Relaxed structures: P3121 GeO2(01-11) on I-43d Bi4Ge3O12(100)

3 cells of GeO2(01-11) on 1 of Bi4Ge3O12(100), with [10-1-1] along [001]; the film is strained by +4.5% and +0.1% in the plane and −0.1% along its normal. The learned potential PET-MAD placed the film on the substrate, for up to three pairs of terminations. DFT then relaxed up to 6 Å on each side of the interface, with the rest of the substrate held and the rest of the film rigid, and the same atoms of each slab alone.

The interface (28 Bi, 75 Ge and 192 O atoms), relaxed in r2SCAN+rVV10:
295
Lattice="10.468 0 0 0 10.468 0 0 0 56" pbc="T T F"
O 9.669 2.538 7.062
Ge 9.348 2.388 8.652
O 3.256 8.94 9.208
O 8.295 1.269 9.447
O 1.528 1.192 9.647
Bi 6.042 0.765 9.703
Bi 9.123 9.409 9.687
O 5.936 2.961 10.03
O 10.043 3.359 9.953
O 7.115 9.294 10.121
Ge 2.521 10.261 10.082
O 9.264 7.376 10.338
O 4.109 5.184 10.417
Bi 1.587 3.169 10.624
O 1.283 5.752 10.68
Bi 3.125 7.117 10.694
O 3.936 0.549 10.9
O 1.407 9.272 11.046
Ge 5.176 4.006 11.163
Ge 10.341 6.527 11.384
O 9.271 10.016 11.729
O 6.51 0.928 11.818
O 6.502 4.785 12.085
Bi 8.541 3.481 12.184
O 9.123 5.561 12.224
Bi 7.015 6.954 12.195
O 4.261 3.139 12.444
O 0.398 3.256 12.537
O 4.772 7.237 12.537
Ge 7.817 0.037 12.596
O 0.577 7.413 12.753
Bi 4.319 0.967 12.988
O 2.165 1.359 13.063
Bi 0.817 9.573 13.075
O 2.978 9.214 13.319
O 7.204 9.113 13.475
O 8.497 1.341 13.566
Ge 1.306 2.617 13.924
Ge 3.906 7.881 13.936
O 8.594 3.926 14.323
O 7.108 6.542 14.323
O 2.214 3.925 14.663
O 3.02 6.543 14.663
Bi 4.357 4.357 14.798
Bi 0.877 6.111 14.798
O 0.403 1.874 15.229
O 4.491 2.214 15.229
Ge 7.851 5.234 15.229
O 0.743 8.254 15.229
O 4.831 8.594 15.229
Bi 8.728 1.74 15.66
Bi 6.974 8.728 15.66
O 6.542 0.403 15.795
O 9.16 10.065 15.795
O 6.543 4.491 16.135
O 9.159 5.976 16.135
Ge 5.234 1.308 16.538
Ge 0 9.159 16.538
O 3.925 4.491 16.94
O 1.309 5.976 16.94
O 3.926 0.403 17.28
O 1.308 10.065 17.28
Bi 1.74 1.74 17.415
Bi 3.494 8.728 17.415
O 10.065 1.874 17.846
O 5.976 2.214 17.846
Ge 2.617 5.234 17.846
O 9.725 8.254 17.846
O 5.637 8.594 17.846
Bi 6.111 4.357 18.277
Bi 9.591 6.111 18.277
O 8.254 3.925 18.412
O 7.448 6.543 18.412
O 1.874 3.926 18.752
O 3.36 6.542 18.752
Ge 9.159 2.617 19.154
Ge 6.543 7.851 19.154
O 1.874 1.308 19.557
O 3.36 9.16 19.557
O 8.254 1.309 19.897
O 7.448 9.159 19.897
Bi 6.111 0.877 20.032
Bi 9.591 9.591 20.032
Ge 2.617 0 20.463
O 5.976 3.02 20.463
O 10.065 3.36 20.463
O 5.637 7.108 20.463
O 9.725 7.448 20.463
Bi 1.74 3.494 20.894
Bi 3.494 6.974 20.894
O 3.926 4.831 21.029
O 1.308 5.637 21.029
O 3.887 0.751 21.407
O 1.309 9.73 21.379
Ge 5.235 3.914 21.76
Ge 10.446 6.521 21.762
O 9.231 9.867 22.122
O 6.464 0.602 22.176
O 6.497 4.832 22.541
O 9.159 5.65 22.557
Bi 8.752 3.517 22.659
Bi 6.915 7.029 22.731
O 4.763 7.236 23.037
Ge 7.856 10.443 23.048
O 4.511 3.003 23.075
O 0.477 3.557 23.192
O 0.581 7.431 23.174
Bi 4.251 0.848 23.503
O 2.956 9.234 23.544
Bi 0.85 9.72 23.497
O 2.102 1.339 23.693
O 8.526 1.341 23.922
O 7.361 9.057 23.956
Ge 3.926 8.033 24.416
Ge 1.386 2.765 24.507
O 8.443 3.911 24.718
Bi 4.491 4.87 24.806
O 6.677 6.479 24.833
Bi 0.451 6.248 25.118
O 2.576 3.803 25.234
O 3.107 6.691 25.163
O 4.969 9.128 25.28
O 0.316 2.189 25.758
Ge 7.652 5.125 25.773
O 0.831 8.207 25.787
Bi 8.745 1.869 26.02
O 8.949 6.416 25.987
O 6.077 4.356 26.202
Bi 6.829 8.536 26.154
O 9.264 10.133 26.167
Ge 0.061 9.275 26.922
O 8.514 4.071 27.199
O 5.433 7.275 27.323
O 1.437 10.31 27.412
O 6.534 0.128 27.666
O 9.888 8.474 28.364
Ge 1.395 0.828 28.823
Ge 8.51 4.593 28.82
O 10.337 1.701 28.851
Ge 4.964 7.789 28.867
O 3.449 8.714 28.894
O 2.837 1.847 29.008
O 9.962 5.562 29.045
O 7.005 5.46 29.06
Ge 6.566 10.355 29.339
Ge 10.114 7.22 29.538
O 6.218 8.676 29.743
O 8.399 3.308 30.036
O 4.564 6.431 29.959
O 4.888 3.578 30.069
O 8.082 0.381 30.174
Ge 9.16 1.746 30.161
Ge 5.712 5.157 30.168
O 1.252 7.352 30.245
Ge 2.326 8.739 30.21
O 1.454 10.261 30.25
Ge 3.353 2.836 30.32
O 5.311 0.681 30.428
O 1.984 3.833 30.707
O 8.807 7.405 30.681
O 10.072 1.74 31.667
O 6.477 5.219 31.743
O 3.196 8.735 31.729
Ge 5.398 1.158 32.076
O 3.689 1.988 32.087
Ge 1.75 4.764 32.17
O 0.162 5.456 32.22
Ge 8.736 8.251 32.174
O 6.687 2.296 32.307
O 3.143 5.795 32.298
O 7.208 9.086 32.315
O 10.133 9.302 32.258
Ge 10.254 0.468 32.84
Ge 6.781 3.947 32.873
Ge 3.295 7.437 32.87
O 5.265 0.112 33.49
O 1.776 3.602 33.49
O 8.754 7.091 33.49
O 1.39 0.675 33.55
Ge 2.515 2.021 33.56
O 8.368 4.164 33.55
Ge 9.494 5.51 33.56
O 4.879 7.654 33.55
Ge 6.005 8.999 33.56
O 8.972 0.571 34.025
O 5.483 4.06 34.025
O 1.993 7.55 34.025
O 3.316 1.946 35.105
O 10.294 5.436 35.105
O 6.805 8.925 35.105
O 10.225 2.542 35.547
O 6.736 6.031 35.547
O 3.246 9.521 35.547
Ge 8.884 1.404 35.553
O 7.296 2.132 35.623
Ge 5.395 4.894 35.553
O 3.807 5.621 35.623
Ge 1.905 8.383 35.553
O 0.318 9.11 35.623
Ge 3.442 0.64 36.256
Ge 10.421 4.129 36.256
Ge 6.932 7.619 36.256
O 8.911 0.268 36.891
O 5.421 3.758 36.891
O 1.932 7.247 36.891
O 5.035 0.831 36.951
Ge 6.161 2.177 36.962
O 1.546 4.32 36.951
Ge 2.671 5.666 36.962
O 8.525 7.81 36.951
Ge 9.65 9.155 36.962
O 2.149 0.727 37.426
O 9.128 4.217 37.426
O 5.639 7.706 37.426
O 6.961 2.103 38.506
O 3.472 5.592 38.506
O 10.45 9.081 38.506
O 3.402 2.698 38.948
O 10.381 6.188 38.948
O 6.892 9.677 38.948
Ge 2.062 1.561 38.954
O 0.474 2.288 39.025
Ge 9.04 5.05 38.954
O 7.452 5.777 39.025
Ge 5.551 8.539 38.954
O 3.963 9.267 39.025
Ge 7.088 0.796 39.657
Ge 3.599 4.285 39.657
Ge 0.109 7.775 39.657
O 2.088 0.425 40.292
O 9.067 3.914 40.292
O 5.577 7.403 40.292
O 8.681 0.987 40.353
Ge 9.806 2.333 40.363
O 5.191 4.476 40.353
Ge 6.317 5.822 40.363
O 1.702 7.966 40.353
Ge 2.828 9.312 40.363
O 5.795 0.883 40.827
O 2.306 4.373 40.827
O 9.284 7.862 40.827
O 0.139 2.259 41.907
O 7.117 5.748 41.907
O 3.628 9.238 41.907
O 7.048 2.854 42.349
O 3.559 6.344 42.349
O 0.069 9.833 42.349
Ge 5.707 1.717 42.355
O 4.119 2.444 42.425
Ge 2.218 5.206 42.355
O 0.63 5.933 42.425
Ge 9.196 8.695 42.355
O 7.609 9.423 42.425
Ge 0.255 0.956 43.053
Ge 7.234 4.445 43.053
Ge 3.744 7.935 43.053
O 1.925 1.041 43.575
O 8.903 4.53 43.575
O 5.414 8.019 43.575
Ge 2.986 2.374 43.748
Ge 9.965 5.864 43.748
Ge 6.476 9.353 43.748
O 5.744 0.562 43.803
O 2.255 4.052 43.803
O 9.234 7.541 43.803
O 9.539 1.121 44.295
O 6.05 4.61 44.295
O 2.561 8.1 44.295
O 3.866 2.252 45.239
O 0.377 5.742 45.239
O 7.355 9.231 45.239
Ge 4.932 0.938 45.654
Ge 1.443 4.427 45.654
Ge 8.421 7.917 45.654
O 0.785 2.839 45.764
O 7.764 6.328 45.764
O 4.274 9.818 45.764
Ge 9.706 1.926 45.868
Ge 6.216 5.416 45.868
Ge 2.727 8.905 45.868
O 8.371 3.01 46.046
O 4.882 6.499 46.046
O 1.393 9.988 46.046
O 6.19 1.333 46.684
O 2.701 4.822 46.684
O 9.68 8.312 46.684
O 9.652 0.718 47.085
O 6.162 4.207 47.085
O 2.673 7.697 47.085
Ge 7.154 2.765 47.362
Ge 3.664 6.255 47.362
Ge 0.175 9.744 47.362
O 7.684 2.43 48.892
O 4.194 5.919 48.892
O 0.705 9.409 48.892

The strained slab of P3121 GeO2(01-11) alone (54 Ge and 108 O atoms), relaxed in r2SCAN+rVV10:
162
Lattice="10.468 0 0 0 10.468 0 0 0 35.84" pbc="T T F"
O 8.596 3.61 7.08
O 1.669 10.266 7.257
O 4.822 6.117 8.545
Ge 1.434 0.764 8.552
Ge 8.424 4.238 8.579
O 0.042 1.813 8.858
O 2.934 1.855 8.935
O 6.314 8.815 8.949
O 3.457 8.716 8.96
O 7.286 5.464 9.109
O 10.024 5.083 9.166
Ge 4.866 7.732 9.181
Ge 3.32 3.162 9.909
Ge 9.269 1.695 10.039
O 8.201 3.033 9.96
Ge 5.797 5.465 10.03
O 8.392 0.098 10.059
O 1.31 7.24 10.148
Ge 2.189 8.797 10.148
O 1.329 10.283 10.138
O 4.852 3.848 10.179
Ge 10.268 6.407 10.153
Ge 6.814 9.907 10.16
O 5.454 0.411 10.635
O 1.921 3.944 10.593
O 8.926 7.427 10.606
O 5.249 7.093 10.79
O 10.03 1.757 11.645
O 6.657 5.201 11.628
O 3.024 8.803 11.71
Ge 5.3 1.282 12.14
O 3.681 2.022 12.125
Ge 1.84 4.75 12.126
O 0.2 5.53 12.095
Ge 8.825 8.245 12.13
O 7.195 9.046 12.07
O 3.175 5.826 12.233
O 6.69 2.279 12.316
O 10.183 9.291 12.289
Ge 10.281 0.5 12.788
Ge 6.785 3.97 12.771
Ge 3.313 7.483 12.777
O 5.279 0.112 13.437
O 1.79 3.602 13.437
O 8.768 7.091 13.437
O 1.404 0.675 13.497
Ge 2.529 2.021 13.507
O 8.382 4.164 13.497
Ge 9.508 5.51 13.507
O 4.893 7.654 13.497
Ge 6.019 8.999 13.507
O 8.986 0.571 13.971
O 5.497 4.061 13.971
O 2.007 7.55 13.971
O 3.33 1.946 15.051
O 10.308 5.436 15.051
O 6.819 8.925 15.051
Ge 8.898 1.404 15.499
O 10.239 2.542 15.493
Ge 5.409 4.894 15.499
O 6.75 6.032 15.493
Ge 1.919 8.383 15.499
O 3.26 9.521 15.493
O 7.31 2.132 15.569
O 3.821 5.621 15.569
O 0.332 9.11 15.569
Ge 3.456 0.64 16.202
Ge 10.435 4.129 16.202
Ge 6.946 7.619 16.202
O 8.925 0.269 16.837
O 5.435 3.758 16.837
O 1.946 7.247 16.837
O 5.049 0.831 16.898
Ge 6.175 2.177 16.908
O 1.56 4.32 16.898
Ge 2.686 5.666 16.908
O 8.539 7.81 16.898
Ge 9.664 9.155 16.908
O 2.163 0.727 17.372
O 9.142 4.217 17.372
O 5.653 7.706 17.372
O 6.975 2.103 18.452
O 3.486 5.592 18.452
O 10.464 9.081 18.452
Ge 2.076 1.561 18.9
O 3.416 2.698 18.894
Ge 9.054 5.05 18.9
O 10.395 6.188 18.894
Ge 5.565 8.539 18.9
O 6.906 9.677 18.894
O 0.488 2.288 18.971
O 7.467 5.777 18.971
O 3.977 9.267 18.971
Ge 7.102 0.796 19.603
Ge 3.613 4.285 19.603
Ge 0.123 7.775 19.603
O 2.102 0.425 20.238
O 9.081 3.914 20.238
O 5.591 7.403 20.238
O 8.695 0.987 20.299
Ge 9.82 2.333 20.309
O 5.205 4.477 20.299
Ge 6.331 5.822 20.309
O 1.716 7.966 20.299
Ge 2.842 9.312 20.309
O 5.809 0.884 20.773
O 2.32 4.373 20.773
O 9.298 7.862 20.773
O 0.153 2.259 21.853
O 7.131 5.748 21.853
O 3.642 9.238 21.853
Ge 5.721 1.717 22.301
O 7.062 2.855 22.295
Ge 2.232 5.206 22.301
O 3.573 6.344 22.295
Ge 9.21 8.695 22.301
O 0.083 9.833 22.295
O 4.133 2.444 22.372
O 0.644 5.933 22.372
O 7.623 9.423 22.372
Ge 0.269 0.956 22.999
Ge 7.248 4.446 22.999
Ge 3.758 7.935 22.999
O 1.939 1.041 23.521
O 8.917 4.53 23.521
O 5.428 8.02 23.521
O 5.758 0.562 23.749
Ge 3 2.374 23.694
O 2.269 4.052 23.749
Ge 9.979 5.864 23.694
O 9.248 7.541 23.749
Ge 6.49 9.353 23.694
O 9.553 1.121 24.241
O 6.064 4.61 24.241
O 2.575 8.1 24.241
O 3.88 2.253 25.185
O 0.391 5.742 25.185
O 7.369 9.231 25.185
Ge 4.946 0.938 25.6
Ge 1.456 4.427 25.6
Ge 8.435 7.917 25.6
O 0.799 2.839 25.71
O 7.778 6.328 25.71
O 4.288 9.818 25.71
Ge 9.72 1.926 25.814
Ge 6.23 5.416 25.814
Ge 2.741 8.905 25.814
O 8.386 3.01 25.992
O 4.896 6.499 25.992
O 1.407 9.988 25.992
O 6.204 1.333 26.63
O 2.715 4.822 26.63
O 9.694 8.312 26.63
O 9.666 0.718 27.031
O 6.176 4.207 27.031
O 2.687 7.697 27.031
Ge 7.168 2.765 27.308
Ge 3.678 6.255 27.308
Ge 0.189 9.744 27.308
O 7.698 2.43 28.839
O 4.208 5.919 28.839
O 0.719 9.409 28.839
